Relaxed crystal structures

Co4Ru2OsGa5 (P4/mmm), relaxed in r2SCAN:
{"group": "P4/mmm", "cell": {"a": 2.825, "c": 18.505}, "sites": [["Os", "1c", 0.5, 0.5, 0], ["Ru", "2g", 0, 0, 0.0954], ["Ga", "2h", 0.5, 0.5, 0.1857], ["Co", "2g", 0, 0, 0.2641], ["Ga", "2h", 0.5, 0.5, 0.3428], ["Co", "2g", 0, 0, 0.4213], ["Ga", "1d", 0.5, 0.5, 0.5]]}

Co4Ru2OsGa5 (P4/mmm), relaxed in r2SCAN:
{"group": "P4/mmm", "cell": {"a": 5.747, "c": 17.973}, "sites": [["Co", "2g", 0, 0, 0.2632], ["Co", "2g", 0, 0, 0.4217], ["Co", "2h", 0.5, 0.5, 0.2659], ["Co", "2h", 0.5, 0.5, 0.4211], ["Co", "4i", 0, 0.5, 0.264], ["Co", "4i", 0, 0.5, 0.4213], ["Ru", "2g", 0, 0, 0.1041], ["Ru", "2h", 0.5, 0.5, 0.0826], ["Ru", "4i", 0, 0.5, 0.0964], ["Os", "4j", 0.2222, 0.2222, 0], ["Ga", "4k", 0.2505, 0.2505, 0.5], ["Ga", "8r", 0.2484, 0.2484, 0.3425], ["Ga", "8r", 0.2582, 0.2582, 0.1848]]}
